Relaxed structures from a DFT study of acetic acid adsorbed on hydroxylated wurtzite ZnO(10-10), with 3.0 terminal OH, 3.0 bridging OH and 3.0 H2O per nm²

They can include metastable forms and reference structures, such as a clean host or a free molecule. Learned potentials proposed many of the starting structures, and made any amorphous part.

A slab (C2H36O82Zn64), relaxed in r2SCAN+rVV10 with the first 88 atoms held:
184
Lattice="12.9027 0 0 0 10.3924 0 0 0 35" pbc="T T F"
H 1.854 4.167 5.003
H 8.318 4.17 5.008
H 1.847 9.373 5
H 8.319 9.37 5.009
H 6.069 4.037 5.57
H 12.515 4.037 5.569
H 6.075 9.238 5.571
H 12.517 9.236 5.568
O 1.286 4.003 5.761
O 5.088 4.026 5.765
O 7.744 4.007 5.762
O 11.533 4.026 5.764
O 1.282 9.206 5.76
O 5.092 9.226 5.764
O 7.747 9.205 5.763
O 11.533 9.224 5.76
H 4.942 3.122 6.176
H 11.389 3.121 6.174
H 4.946 8.321 6.171
H 11.388 8.32 6.169
H 1.544 2.453 6.562
H 7.999 2.456 6.565
H 1.546 7.647 6.561
H 8.002 7.651 6.565
O 4.84 1.925 7.349
O 11.291 1.925 7.347
Zn 1.596 5.087 7.326
Zn 8.048 5.091 7.327
O 4.841 7.121 7.347
O 11.292 7.121 7.347
Zn 1.595 10.286 7.326
Zn 8.048 10.287 7.33
Zn 4.858 0.016 7.388
Zn 11.307 0.016 7.384
O 1.598 1.899 7.387
O 8.049 1.902 7.389
Zn 4.857 5.213 7.388
Zn 11.308 5.212 7.388
O 1.599 7.095 7.386
O 8.051 7.097 7.39
Zn 3.285 2.573 8.286
Zn 6.37 2.577 8.334
Zn 9.738 2.574 8.288
Zn 12.822 2.575 8.333
O 3.223 4.545 8.29
O 9.675 4.546 8.292
Zn 3.287 7.769 8.285
Zn 6.372 7.772 8.333
Zn 9.739 7.77 8.288
Zn 12.823 7.772 8.332
O 3.223 9.742 8.289
O 9.676 9.742 8.292
O 0.008 4.541 8.365
O 6.46 4.542 8.366
O 0.007 9.737 8.365
O 6.46 9.737 8.367
O 3.217 1.942 10.145
O 9.669 1.943 10.146
O 3.217 7.139 10.144
O 9.669 7.139 10.147
O 0 1.941 10.18
O 6.451 1.942 10.181
Zn 0.002 5.164 10.217
Zn 3.221 5.161 10.169
Zn 6.453 5.164 10.218
Zn 9.673 5.161 10.171
O 0 7.138 10.18
O 6.451 7.138 10.181
Zn 0.001 10.359 10.217
Zn 3.221 10.357 10.169
Zn 6.452 10.36 10.218
Zn 9.673 10.357 10.171
Zn 1.617 2.58 11.08
Zn 4.825 2.575 11.082
Zn 8.068 2.58 11.08
Zn 11.278 2.576 11.082
O 1.624 4.546 11.136
O 4.824 4.545 11.131
O 8.075 4.546 11.136
O 11.277 4.545 11.132
Zn 1.617 7.777 11.079
Zn 4.826 7.771 11.081
Zn 8.068 7.777 11.08
Zn 11.279 7.772 11.082
O 1.623 9.742 11.136
O 4.824 9.74 11.131
O 8.075 9.743 11.136
O 11.276 9.74 11.132
O 1.604 7.159 12.95
O 1.6 1.964 12.953
O 4.838 1.956 12.952
O 8.048 1.963 12.953
O 11.298 1.96 12.951
Zn 1.603 5.19 12.987
Zn 4.836 5.186 12.981
Zn 8.061 5.189 12.991
Zn 11.288 5.185 12.986
O 4.849 7.159 12.963
O 8.048 7.158 12.957
O 11.293 7.157 12.957
Zn 1.61 10.389 12.988
Zn 4.841 10.376 12.983
Zn 8.058 10.384 12.992
Zn 11.291 10.38 12.983
Zn -0.001 2.58 13.914
Zn 3.219 2.579 13.883
Zn 6.442 2.586 13.906
Zn 9.673 2.597 13.86
O 3.217 4.553 13.894
O 6.449 4.564 13.922
O 9.672 4.569 13.919
O 12.901 4.558 13.926
Zn 0.002 7.782 13.903
Zn 3.221 7.784 13.877
Zn 6.454 7.766 13.936
Zn 9.667 7.771 13.883
O 6.45 9.742 13.923
O 9.674 9.742 13.895
O 0.003 9.758 13.926
O 3.221 9.755 13.907
O 3.216 1.96 15.732
O 9.694 1.956 15.695
Zn 3.286 5.191 15.734
O 3.219 7.158 15.724
O 9.659 7.159 15.744
Zn 9.766 10.387 15.736
Zn 12.838 0.001 15.785
O -0.001 1.972 15.792
O 6.421 1.957 15.775
Zn 6.378 5.179 15.786
Zn 9.746 5.196 15.779
Zn 12.83 5.187 15.784
O 0.006 7.159 15.774
O 6.473 7.157 15.834
Zn 3.302 10.388 15.754
Zn 6.362 10.379 15.778
O 8.071 4.488 16.637
Zn 8.077 2.463 16.692
Zn 4.821 2.636 16.724
Zn 11.271 2.642 16.701
O 1.614 4.516 16.688
O 4.816 4.544 16.718
Zn 4.818 7.819 16.726
Zn 11.287 7.836 16.678
O 1.618 9.711 16.692
O 4.827 9.727 16.744
O 11.29 9.741 16.732
O 8.068 9.764 16.662
Zn 1.624 2.511 16.759
O 11.286 4.553 16.753
Zn 1.624 7.705 16.751
Zn 8.084 7.74 16.771
H 1.659 5.077 17.508
H 1.665 10.263 17.517
H 8.106 10.319 17.488
H 7.934 4.652 17.604
H 4.724 0.544 17.934
H 11.18 0.559 17.917
H 4.69 5.704 17.872
H 11.189 5.75 17.919
O 1.919 1.428 18.328
O 4.566 1.447 18.337
O 8.395 1.44 18.297
O 11.026 1.462 18.32
O 1.897 6.613 18.317
O 4.548 6.6 18.312
O 11.125 6.667 18.324
H 3.58 1.454 18.516
H 10.032 1.478 18.486
H 3.566 6.623 18.501
H 10.172 6.797 18.578
O 8.518 7.313 18.619
H 7.864 1.777 19.026
O 7.176 4.234 19.049
H 1.339 1.59 19.077
H 1.302 6.774 19.054
H 8.562 8.144 19.107
H 7.657 6.502 19.575
C 6.695 4.869 19.989
O 7.035 6.091 20.289
H 5.468 3.247 20.636
H 4.726 4.863 20.741
C 5.644 4.29 20.883
H 5.935 4.401 21.927

A slab (C2H36O82Zn64), relaxed in r2SCAN+rVV10 with the first 88 atoms held:
184
Lattice="12.9027 0 0 0 10.3924 0 0 0 35" pbc="T T F"
H 1.854 4.167 5.003
H 8.318 4.17 5.008
H 1.847 9.373 5
H 8.319 9.37 5.009
H 6.069 4.037 5.57
H 12.515 4.037 5.569
H 6.075 9.238 5.571
H 12.517 9.236 5.568
O 1.286 4.003 5.761
O 5.088 4.026 5.765
O 7.744 4.007 5.762
O 11.533 4.026 5.764
O 1.282 9.206 5.76
O 5.092 9.226 5.764
O 7.747 9.205 5.763
O 11.533 9.224 5.76
H 4.942 3.122 6.176
H 11.389 3.121 6.174
H 4.946 8.321 6.171
H 11.388 8.32 6.169
H 1.544 2.453 6.562
H 7.999 2.456 6.565
H 1.546 7.647 6.561
H 8.002 7.651 6.565
O 4.84 1.925 7.349
O 11.291 1.925 7.347
Zn 1.596 5.087 7.326
Zn 8.048 5.091 7.327
O 4.841 7.121 7.347
O 11.292 7.121 7.347
Zn 1.595 10.286 7.326
Zn 8.048 10.287 7.33
Zn 4.858 0.016 7.388
Zn 11.307 0.016 7.384
O 1.598 1.899 7.387
O 8.049 1.902 7.389
Zn 4.857 5.213 7.388
Zn 11.308 5.212 7.388
O 1.599 7.095 7.386
O 8.051 7.097 7.39
Zn 3.285 2.573 8.286
Zn 6.37 2.577 8.334
Zn 9.738 2.574 8.288
Zn 12.822 2.575 8.333
O 3.223 4.545 8.29
O 9.675 4.546 8.292
Zn 3.287 7.769 8.285
Zn 6.372 7.772 8.333
Zn 9.739 7.77 8.288
Zn 12.823 7.772 8.332
O 3.223 9.742 8.289
O 9.676 9.742 8.292
O 0.008 4.541 8.365
O 6.46 4.542 8.366
O 0.007 9.737 8.365
O 6.46 9.737 8.367
O 3.217 1.942 10.145
O 9.669 1.943 10.146
O 3.217 7.139 10.144
O 9.669 7.139 10.147
O 0 1.941 10.18
O 6.451 1.942 10.181
Zn 0.002 5.164 10.217
Zn 3.221 5.161 10.169
Zn 6.453 5.164 10.218
Zn 9.673 5.161 10.171
O 0 7.138 10.18
O 6.451 7.138 10.181
Zn 0.001 10.359 10.217
Zn 3.221 10.357 10.169
Zn 6.452 10.36 10.218
Zn 9.673 10.357 10.171
Zn 1.617 2.58 11.08
Zn 4.825 2.575 11.082
Zn 8.068 2.58 11.08
Zn 11.278 2.576 11.082
O 1.624 4.546 11.136
O 4.824 4.545 11.131
O 8.075 4.546 11.136
O 11.277 4.545 11.132
Zn 1.617 7.777 11.079
Zn 4.826 7.771 11.081
Zn 8.068 7.777 11.08
Zn 11.279 7.772 11.082
O 1.623 9.742 11.136
O 4.824 9.74 11.131
O 8.075 9.743 11.136
O 11.276 9.74 11.132
O 1.602 1.959 12.954
O 4.84 1.961 12.962
O 8.045 1.964 12.956
O 11.293 1.96 12.954
Zn 1.599 5.195 12.984
Zn 4.838 5.183 12.984
Zn 8.068 5.194 12.985
Zn 11.29 5.186 12.985
O 1.597 7.165 12.953
O 4.837 7.158 12.959
O 8.052 7.162 12.95
O 11.291 7.158 12.957
Zn 1.612 10.383 12.99
Zn 4.833 10.384 12.981
Zn 8.069 10.389 12.983
Zn 11.297 10.38 12.984
Zn 3.216 2.581 13.889
Zn 6.447 2.585 13.923
Zn 9.669 2.589 13.876
Zn 12.9 2.579 13.914
O 0 4.557 13.925
O 3.212 4.551 13.885
O 6.459 4.558 13.91
O 9.674 4.561 13.907
Zn 3.214 7.782 13.882
Zn 6.451 7.771 13.909
Zn 9.668 7.78 13.887
Zn 12.896 7.776 13.919
O 0.007 9.754 13.928
O 3.228 9.758 13.93
O 6.45 9.751 13.911
O 9.677 9.754 13.899
Zn 6.455 0.013 15.739
Zn 9.771 0.004 15.745
O 3.207 1.966 15.748
O 9.66 1.965 15.719
Zn 3.272 5.178 15.729
O 3.19 7.152 15.728
O 9.645 7.16 15.732
Zn 3.229 0.024 15.765
O 6.438 1.964 15.809
O 12.893 1.96 15.785
Zn 6.411 5.18 15.77
Zn 9.746 5.197 15.757
Zn 12.825 5.184 15.787
O 6.464 7.16 15.784
O 12.886 7.157 15.792
Zn 12.832 10.381 15.79
O 4.834 9.664 16.638
Zn 4.815 2.637 16.729
Zn 11.263 2.631 16.704
O 1.609 4.506 16.692
O 8.072 4.51 16.701
O 11.279 4.539 16.734
O 4.834 4.554 16.661
Zn 4.825 7.668 16.714
Zn 11.253 7.822 16.706
O 1.613 9.699 16.713
O 8.085 9.725 16.667
O 11.288 9.73 16.734
Zn 1.601 2.51 16.781
Zn 8.08 2.508 16.788
Zn 1.601 7.696 16.776
Zn 8.063 7.729 16.799
H 1.653 5.072 17.514
H 8.114 5.073 17.522
H 1.638 10.282 17.532
H 8.141 10.298 17.488
H 5.103 9.774 17.624
H 11.196 0.548 17.925
H 4.675 5.628 17.898
H 11.171 5.736 17.925
O 1.829 1.362 18.312
O 8.422 1.394 18.307
O 11.044 1.452 18.326
O 4.537 6.53 18.326
O 1.879 6.584 18.321
O 8.365 6.612 18.33
O 11.019 6.641 18.329
H 10.055 1.454 18.517
O 4.443 1.935 18.511
H 3.56 6.562 18.528
H 10.037 6.648 18.526
H 3.51 1.632 18.636
O 5.886 9.271 18.83
H 1.217 1.508 19.039
H 7.793 1.455 19.041
H 5.108 1.423 19.106
H 1.307 6.74 19.077
H 7.769 6.795 19.063
C 6.371 9.951 19.778
O 6.159 0.787 19.965
H 8.258 9.069 20.211
C 7.306 9.237 20.725
H 6.897 8.261 20.989
H 7.491 9.826 21.619

A slab (C2H36O82Zn64), relaxed in r2SCAN+rVV10 with the first 88 atoms held:
184
Lattice="12.9027 0 0 0 10.3924 0 0 0 35" pbc="T T F"
H 1.854 4.167 5.003
H 8.318 4.17 5.008
H 1.847 9.373 5
H 8.319 9.37 5.009
H 6.069 4.037 5.57
H 12.515 4.037 5.569
H 6.075 9.238 5.571
H 12.517 9.236 5.568
O 1.286 4.003 5.761
O 5.088 4.026 5.765
O 7.744 4.007 5.762
O 11.533 4.026 5.764
O 1.282 9.206 5.76
O 5.092 9.226 5.764
O 7.747 9.205 5.763
O 11.533 9.224 5.76
H 4.942 3.122 6.176
H 11.389 3.121 6.174
H 4.946 8.321 6.171
H 11.388 8.32 6.169
H 1.544 2.453 6.562
H 7.999 2.456 6.565
H 1.546 7.647 6.561
H 8.002 7.651 6.565
O 4.84 1.925 7.349
O 11.291 1.925 7.347
Zn 1.596 5.087 7.326
Zn 8.048 5.091 7.327
O 4.841 7.121 7.347
O 11.292 7.121 7.347
Zn 1.595 10.286 7.326
Zn 8.048 10.287 7.33
Zn 4.858 0.016 7.388
Zn 11.307 0.016 7.384
O 1.598 1.899 7.387
O 8.049 1.902 7.389
Zn 4.857 5.213 7.388
Zn 11.308 5.212 7.388
O 1.599 7.095 7.386
O 8.051 7.097 7.39
Zn 3.285 2.573 8.286
Zn 6.37 2.577 8.334
Zn 9.738 2.574 8.288
Zn 12.822 2.575 8.333
O 3.223 4.545 8.29
O 9.675 4.546 8.292
Zn 3.287 7.769 8.285
Zn 6.372 7.772 8.333
Zn 9.739 7.77 8.288
Zn 12.823 7.772 8.332
O 3.223 9.742 8.289
O 9.676 9.742 8.292
O 0.008 4.541 8.365
O 6.46 4.542 8.366
O 0.007 9.737 8.365
O 6.46 9.737 8.367
O 3.217 1.942 10.145
O 9.669 1.943 10.146
O 3.217 7.139 10.144
O 9.669 7.139 10.147
O 0 1.941 10.18
O 6.451 1.942 10.181
Zn 0.002 5.164 10.217
Zn 3.221 5.161 10.169
Zn 6.453 5.164 10.218
Zn 9.673 5.161 10.171
O 0 7.138 10.18
O 6.451 7.138 10.181
Zn 0.001 10.359 10.217
Zn 3.221 10.357 10.169
Zn 6.452 10.36 10.218
Zn 9.673 10.357 10.171
Zn 1.617 2.58 11.08
Zn 4.825 2.575 11.082
Zn 8.068 2.58 11.08
Zn 11.278 2.576 11.082
O 1.624 4.546 11.136
O 4.824 4.545 11.131
O 8.075 4.546 11.136
O 11.277 4.545 11.132
Zn 1.617 7.777 11.079
Zn 4.826 7.771 11.081
Zn 8.068 7.777 11.08
Zn 11.279 7.772 11.082
O 1.623 9.742 11.136
O 4.824 9.74 11.131
O 8.075 9.743 11.136
O 11.276 9.74 11.132
O 4.849 7.155 12.949
O 1.592 1.963 12.96
O 4.837 1.959 12.957
O 8.05 1.96 12.952
O 11.294 1.957 12.962
Zn 1.611 5.191 12.987
Zn 4.842 5.184 12.981
Zn 8.06 5.194 12.986
Zn 11.291 5.182 12.984
O 1.598 7.161 12.951
O 8.054 7.161 12.951
O 11.291 7.156 12.955
Zn 1.605 10.387 12.991
Zn 4.84 10.38 12.983
Zn 8.064 10.383 12.993
Zn 11.287 10.377 12.991
Zn 3.213 2.577 13.877
Zn 6.449 2.586 13.9
Zn 9.668 2.571 13.886
Zn 12.893 2.562 13.937
O 0.006 4.537 13.904
O 3.225 4.547 13.896
O 9.668 4.543 13.89
O 6.454 4.561 13.927
Zn 3.224 7.792 13.855
Zn 6.453 7.773 13.913
Zn 9.67 7.794 13.879
Zn 12.896 7.798 13.901
O 0.003 9.774 13.941
O 3.222 9.764 13.912
O 6.45 9.75 13.923
O 9.671 9.764 13.922
O 3.194 1.959 15.741
O 9.662 1.952 15.743
Zn 3.325 5.195 15.735
Zn 9.738 5.199 15.726
Zn 12.835 5.195 15.746
O 3.254 7.154 15.69
O 9.651 7.157 15.719
O 6.437 1.956 15.771
O 12.888 1.961 15.846
Zn 6.386 5.196 15.785
O 6.449 7.166 15.791
O 12.893 7.158 15.761
Zn 3.296 10.386 15.765
Zn 6.387 10.375 15.779
Zn 9.775 10.377 15.796
Zn 12.808 10.369 15.827
Zn 8.055 2.505 16.739
Zn 1.617 2.556 16.733
Zn 4.821 2.634 16.677
Zn 11.242 2.654 16.708
O 4.841 4.536 16.736
O 8.068 4.508 16.685
O 1.626 4.563 16.657
O 11.287 4.572 16.677
Zn 1.635 7.646 16.691
Zn 4.825 7.838 16.704
Zn 11.27 7.81 16.7
O 1.632 9.681 16.655
O 8.061 9.708 16.697
Zn 8.075 7.705 16.763
O 11.283 9.706 16.75
O 4.835 9.752 16.75
H 1.66 5.117 17.486
H 8.122 5.061 17.51
H 8.096 10.265 17.519
H 1.579 9.816 17.628
H 4.723 0.521 17.881
H 11.176 5.701 17.865
H 4.745 5.756 17.921
O 4.629 1.434 18.311
O 8.283 1.419 18.327
O 1.967 6.611 18.286
O 8.367 6.611 18.323
O 11.031 6.598 18.304
O 4.584 6.658 18.321
H 10.051 6.61 18.5
H 3.584 6.665 18.474
H 3.682 1.512 18.57
H 9.812 1.805 18.629
O 1.907 2 18.593
O 10.742 2.191 18.587
H 7.647 1.579 19.03
H 11.376 1.601 19.037
H 1.472 6.992 19.019
H 0.857 1.266 19.135
H 7.782 6.764 19.07
H 1.955 2.779 19.158
O 0.917 9.235 19.174
H 10.823 9.484 19.392
O 12.863 0.823 19.551
C 12.871 9.9 19.579
C 11.615 9.301 20.125
H 11.726 8.23 20.259
H 11.331 9.792 21.056

A slab (C2H36O82Zn64), relaxed in r2SCAN+rVV10 with the first 88 atoms held:
184
Lattice="12.9027 0 0 0 10.3924 0 0 0 35" pbc="T T F"
H 1.854 4.167 5.003
H 8.318 4.17 5.008
H 1.847 9.373 5
H 8.319 9.37 5.009
H 6.069 4.037 5.57
H 12.515 4.037 5.569
H 6.075 9.238 5.571
H 12.517 9.236 5.568
O 1.286 4.003 5.761
O 5.088 4.026 5.765
O 7.744 4.007 5.762
O 11.533 4.026 5.764
O 1.282 9.206 5.76
O 5.092 9.226 5.764
O 7.747 9.205 5.763
O 11.533 9.224 5.76
H 4.942 3.122 6.176
H 11.389 3.121 6.174
H 4.946 8.321 6.171
H 11.388 8.32 6.169
H 1.544 2.453 6.562
H 7.999 2.456 6.565
H 1.546 7.647 6.561
H 8.002 7.651 6.565
O 4.84 1.925 7.349
O 11.291 1.925 7.347
Zn 1.596 5.087 7.326
Zn 8.048 5.091 7.327
O 4.841 7.121 7.347
O 11.292 7.121 7.347
Zn 1.595 10.286 7.326
Zn 8.048 10.287 7.33
Zn 4.858 0.016 7.388
Zn 11.307 0.016 7.384
O 1.598 1.899 7.387
O 8.049 1.902 7.389
Zn 4.857 5.213 7.388
Zn 11.308 5.212 7.388
O 1.599 7.095 7.386
O 8.051 7.097 7.39
Zn 3.285 2.573 8.286
Zn 6.37 2.577 8.334
Zn 9.738 2.574 8.288
Zn 12.822 2.575 8.333
O 3.223 4.545 8.29
O 9.675 4.546 8.292
Zn 3.287 7.769 8.285
Zn 6.372 7.772 8.333
Zn 9.739 7.77 8.288
Zn 12.823 7.772 8.332
O 3.223 9.742 8.289
O 9.676 9.742 8.292
O 0.008 4.541 8.365
O 6.46 4.542 8.366
O 0.007 9.737 8.365
O 6.46 9.737 8.367
O 3.217 1.942 10.145
O 9.669 1.943 10.146
O 3.217 7.139 10.144
O 9.669 7.139 10.147
O 0 1.941 10.18
O 6.451 1.942 10.181
Zn 0.002 5.164 10.217
Zn 3.221 5.161 10.169
Zn 6.453 5.164 10.218
Zn 9.673 5.161 10.171
O 0 7.138 10.18
O 6.451 7.138 10.181
Zn 0.001 10.359 10.217
Zn 3.221 10.357 10.169
Zn 6.452 10.36 10.218
Zn 9.673 10.357 10.171
Zn 1.617 2.58 11.08
Zn 4.825 2.575 11.082
Zn 8.068 2.58 11.08
Zn 11.278 2.576 11.082
O 1.624 4.546 11.136
O 4.824 4.545 11.131
O 8.075 4.546 11.136
O 11.277 4.545 11.132
Zn 1.617 7.777 11.079
Zn 4.826 7.771 11.081
Zn 8.068 7.777 11.08
Zn 11.279 7.772 11.082
O 1.623 9.742 11.136
O 4.824 9.74 11.131
O 8.075 9.743 11.136
O 11.276 9.74 11.132
O 1.605 1.966 12.954
O 4.849 1.962 12.96
O 8.043 1.962 12.955
O 11.288 1.961 12.955
Zn 1.606 5.193 12.984
Zn 4.846 5.181 12.984
Zn 8.056 5.186 12.992
Zn 11.289 5.185 12.982
O 1.601 7.162 12.952
O 4.845 7.155 12.956
O 8.046 7.157 12.953
O 11.293 7.157 12.954
Zn 1.611 10.39 12.985
Zn 4.848 10.383 12.982
Zn 8.054 10.386 12.992
Zn 11.286 10.382 12.982
Zn 3.225 2.583 13.882
Zn 6.452 2.576 13.939
Zn 9.662 2.583 13.884
Zn 12.897 2.584 13.9
O 0.002 4.56 13.922
O 3.219 4.556 13.893
O 6.451 4.555 13.936
O 9.674 4.555 13.898
Zn 3.221 7.783 13.87
Zn 6.45 7.774 13.923
Zn 9.666 7.782 13.873
Zn 12.899 7.778 13.909
O 0.003 9.754 13.914
O 3.226 9.756 13.901
O 6.449 9.753 13.941
O 9.67 9.753 13.901
O 3.228 1.964 15.737
O 9.656 1.96 15.728
Zn 3.287 5.204 15.728
Zn 9.76 5.193 15.745
O 3.216 7.17 15.723
O 9.668 7.156 15.717
Zn 3.304 10.39 15.74
O 6.443 1.96 15.822
O 12.897 1.964 15.775
Zn 6.382 5.18 15.8
Zn 12.826 5.191 15.779
O 6.442 7.158 15.802
O 12.898 7.161 15.785
Zn 6.386 10.381 15.803
Zn 9.746 10.391 15.75
Zn 12.829 10.386 15.767
O 8.09 4.509 16.649
Zn 1.614 2.521 16.722
Zn 4.835 2.647 16.735
Zn 11.263 2.631 16.692
O 1.615 4.522 16.682
O 11.289 4.54 16.735
O 4.804 4.557 16.722
Zn 1.617 7.703 16.749
Zn 4.818 7.831 16.707
Zn 11.265 7.83 16.696
O 1.618 9.709 16.674
O 8.069 9.698 16.684
O 11.29 9.736 16.721
Zn 8.067 2.504 16.814
Zn 8.08 7.694 16.759
O 4.824 9.748 16.766
H 8.092 4.976 17.516
H 1.667 5.073 17.507
H 1.646 10.254 17.501
H 8.146 10.255 17.51
H 4.659 0.488 17.9
H 11.242 0.542 17.899
H 4.717 5.724 17.875
H 11.181 5.744 17.914
O 8.475 1.337 18.306
O 1.89 1.433 18.304
O 4.443 1.387 18.329
O 11.092 1.441 18.316
O 1.929 6.628 18.321
O 4.579 6.619 18.323
O 11.039 6.649 18.321
O 8.404 6.667 18.349
H 3.421 1.392 18.436
H 10.1 1.429 18.495
H 3.594 6.639 18.506
H 10.053 6.671 18.514
O 6.651 3.528 18.857
H 1.345 1.617 19.073
H 7.937 1.58 19.064
H 1.347 6.785 19.068
H 7.841 6.871 19.099
H 4.969 2.203 19.678
C 6.087 3.703 19.927
O 5.149 2.888 20.383
H 5.807 5.72 20.426
C 6.368 4.868 20.82
H 7.429 5.109 20.778
H 6.049 4.679 21.842

A slab (C2H36O82Zn64), relaxed in r2SCAN+rVV10 with the first 88 atoms held:
184
Lattice="12.9027 0 0 0 10.3924 0 0 0 35" pbc="T T F"
H 1.854 4.167 5.003
H 8.318 4.17 5.008
H 1.847 9.373 5
H 8.319 9.37 5.009
H 6.069 4.037 5.57
H 12.515 4.037 5.569
H 6.075 9.238 5.571
H 12.517 9.236 5.568
O 1.286 4.003 5.761
O 5.088 4.026 5.765
O 7.744 4.007 5.762
O 11.533 4.026 5.764
O 1.282 9.206 5.76
O 5.092 9.226 5.764
O 7.747 9.205 5.763
O 11.533 9.224 5.76
H 4.942 3.122 6.176
H 11.389 3.121 6.174
H 4.946 8.321 6.171
H 11.388 8.32 6.169
H 1.544 2.453 6.562
H 7.999 2.456 6.565
H 1.546 7.647 6.561
H 8.002 7.651 6.565
O 4.84 1.925 7.349
O 11.291 1.925 7.347
Zn 1.596 5.087 7.326
Zn 8.048 5.091 7.327
O 4.841 7.121 7.347
O 11.292 7.121 7.347
Zn 1.595 10.286 7.326
Zn 8.048 10.287 7.33
Zn 4.858 0.016 7.388
Zn 11.307 0.016 7.384
O 1.598 1.899 7.387
O 8.049 1.902 7.389
Zn 4.857 5.213 7.388
Zn 11.308 5.212 7.388
O 1.599 7.095 7.386
O 8.051 7.097 7.39
Zn 3.285 2.573 8.286
Zn 6.37 2.577 8.334
Zn 9.738 2.574 8.288
Zn 12.822 2.575 8.333
O 3.223 4.545 8.29
O 9.675 4.546 8.292
Zn 3.287 7.769 8.285
Zn 6.372 7.772 8.333
Zn 9.739 7.77 8.288
Zn 12.823 7.772 8.332
O 3.223 9.742 8.289
O 9.676 9.742 8.292
O 0.008 4.541 8.365
O 6.46 4.542 8.366
O 0.007 9.737 8.365
O 6.46 9.737 8.367
O 3.217 1.942 10.145
O 9.669 1.943 10.146
O 3.217 7.139 10.144
O 9.669 7.139 10.147
O 0 1.941 10.18
O 6.451 1.942 10.181
Zn 0.002 5.164 10.217
Zn 3.221 5.161 10.169
Zn 6.453 5.164 10.218
Zn 9.673 5.161 10.171
O 0 7.138 10.18
O 6.451 7.138 10.181
Zn 0.001 10.359 10.217
Zn 3.221 10.357 10.169
Zn 6.452 10.36 10.218
Zn 9.673 10.357 10.171
Zn 1.617 2.58 11.08
Zn 4.825 2.575 11.082
Zn 8.068 2.58 11.08
Zn 11.278 2.576 11.082
O 1.624 4.546 11.136
O 4.824 4.545 11.131
O 8.075 4.546 11.136
O 11.277 4.545 11.132
Zn 1.617 7.777 11.079
Zn 4.826 7.771 11.081
Zn 8.068 7.777 11.08
Zn 11.279 7.772 11.082
O 1.623 9.742 11.136
O 4.824 9.74 11.131
O 8.075 9.743 11.136
O 11.276 9.74 11.132
O 1.607 1.965 12.954
O 4.838 1.96 12.963
O 8.038 1.959 12.959
O 11.284 1.962 12.952
Zn 1.61 5.207 12.979
Zn 4.848 5.187 12.984
Zn 8.061 5.194 12.988
Zn 11.284 5.192 12.98
O 1.622 7.176 12.962
O 4.844 7.16 12.962
O 8.046 7.162 12.954
O 11.284 7.163 12.956
Zn 1.611 10.389 12.982
Zn 4.837 10.38 12.98
Zn 8.06 10.382 12.986
Zn 11.289 10.383 12.98
Zn 3.218 2.603 13.881
Zn 6.442 2.579 13.93
Zn 9.661 2.592 13.875
Zn 12.896 2.587 13.895
O 6.458 4.549 13.919
O 0.003 4.561 13.899
O 3.219 4.572 13.895
O 9.673 4.563 13.905
Zn 3.24 7.776 13.925
Zn 6.449 7.755 13.946
Zn 9.658 7.774 13.9
Zn 12.901 7.788 13.89
O 6.445 9.743 13.922
O 9.674 9.749 13.892
O 0.004 9.765 13.92
O 3.221 9.755 13.91
Zn 3.202 0.026 15.726
O 3.198 1.969 15.738
O 9.656 1.951 15.716
Zn 3.297 5.235 15.731
Zn 12.83 5.207 15.748
Zn 9.771 10.378 15.735
O 6.421 1.943 15.822
O 12.884 1.962 15.766
Zn 6.411 5.186 15.783
Zn 9.748 5.216 15.754
O 3.26 7.206 15.794
O 6.466 7.151 15.812
O 9.644 7.176 15.751
O 12.898 7.176 15.757
Zn 6.449 10.375 15.752
Zn 12.821 10.386 15.777
O 4.792 9.711 16.645
Zn 1.585 2.548 16.731
Zn 4.799 2.645 16.703
Zn 11.258 2.641 16.678
O 1.615 4.536 16.652
O 8.081 4.489 16.679
O 11.296 4.545 16.704
O 4.832 4.551 16.665
Zn 11.27 7.824 16.695
O 1.601 9.72 16.715
O 8.1 9.725 16.671
O 11.29 9.737 16.742
Zn 8.076 2.506 16.761
Zn 1.612 7.704 16.753
Zn 4.91 7.676 16.928
Zn 8.047 7.692 16.89
H 1.602 5.102 17.479
H 8.185 5.057 17.503
H 1.633 10.284 17.533
H 8.146 10.297 17.485
H 4.91 9.975 17.609
H 11.194 0.548 17.895
H 11.297 5.736 17.895
H 4.518 5.548 17.964
O 8.387 1.414 18.324
O 1.842 1.472 18.316
O 11.052 1.454 18.308
O 8.563 6.458 18.317
O 1.697 6.569 18.306
O 11.151 6.631 18.321
O 4.323 6.419 18.418
H 10.074 1.464 18.511
H 3.336 6.451 18.55
H 10.161 6.598 18.517
O 6.388 8.245 18.452
H 3.366 1.845 18.611
O 4.344 2.106 18.58
H 4.833 1.344 18.95
H 1.223 1.632 19.035
H 7.954 6.62 19.045
H 1.026 6.709 18.98
H 7.815 1.569 19.081
O 5.463 10.155 19.105
C 6.299 9.225 19.249
H 8.277 9.185 20.05
C 7.251 9.255 20.416
H 7.071 8.38 21.043
H 7.128 10.157 21.01
